TiPtCu2 (Cmcm)

This crystal was built from TiPtNi2 (Cmcm; itself a constructed crystal) by replacing Ni by Cu.

Method
r2SCAN: meta-GGA DFT (our DFT code), gave the structure
PBEsol: plane-wave DFT (our DFT code), relaxed for itself

Computing times, on virtual CPUs of a shared Intel Xeon server
Method | k-points | One run
r2SCAN (our DFT code) | 8×8×9 | 2.3 min on 1 CPU
PBEsol (our DFT code) | 8×8×9 | 2.1 min on 1 CPU
LAK (VASP) | 8×8×9 | not given
HSE06 (our DFT code) | 7×7×7 | 90 s on 8 CPUs
PBEsol+DMFT (w2dynamics) | 8×8×8 | not given
One run is the wall time to compute the 8-atom cell from scratch, at fixed geometry with those k-points, plus any analysis of its bands, orbitals and charges, which differs between methods. DMFT's k-points and times are for primitive cells, which can have fewer atoms, and one run covers its bands and all the iterations of its loop.

The resistivity is only the part that phonons cause in a perfect, ordered crystal, by the Boltzmann equation with harmonic phonons and no thermal expansion. In tests, half of 74 compounds measured 1.1 to 2 times r2SCAN's value, or 1.2 to 2.1 times PBEsol's, in part from their defects. A quarter measured more, carbides often several times as much, and a few about a third less than was computed. Spin-orbit coupling is left out, and can matter with Pt: in tests with Ta, W, Re, Ir and Pt, leaving it out put the resistivity 4 to 36% low. The mean over directions is the inverse of the mean conductivity, and is near a polycrystal's value.

Properties
Formation energy (eV/atom): r2SCAN gives −0.439, PBEsol gives −0.414
Volume per atom (Å³): r2SCAN gives 13.55, PBEsol gives 13.31
Resistivity from phonons at 300 K (mean over directions), in μΩ cm: r2SCAN gives 65.3, PBEsol gives 62.3
Bulk modulus (GPa): PBEsol gives 188

It has no band gap in r2SCAN. It has none in HSE06 either. The machine-learned potential SevenNet-0 disagrees on the bulk modulus, giving 134 GPa. The force field EAM disagrees on the bulk modulus, giving 138 GPa. Dynamical mean-field theory (PBEsol+DMFT in w2dynamics; U = 3.7 eV and J = 0.57 eV on Ti d) describes the paramagnet at 600 K. Such results depend on U and J. The paramagnet is a Fermi liquid. It has a mass enhancement of 1.2 and no large unscreened d moment.

Stability
At 0 K, r2SCAN finds no imaginary vibration in a supercell of 96 atoms.

Structure
data_TiPtCu2
_symmetry_space_group_name_H-M 'Cmcm'
_symmetry_Int_Tables_number 63
_cell_length_a 5.39
_cell_length_b 9.187
_cell_length_c 4.377
_cell_angle_alpha 90
_cell_angle_beta 90
_cell_angle_gamma 90
loop_
_atom_site_label
_atom_site_fract_x
_atom_site_fract_y
_atom_site_fract_z
Ti1 0 0.1809 0.75
Cu1 0.2379 0.0735 0.25
Pt1 0 0.3337 0.25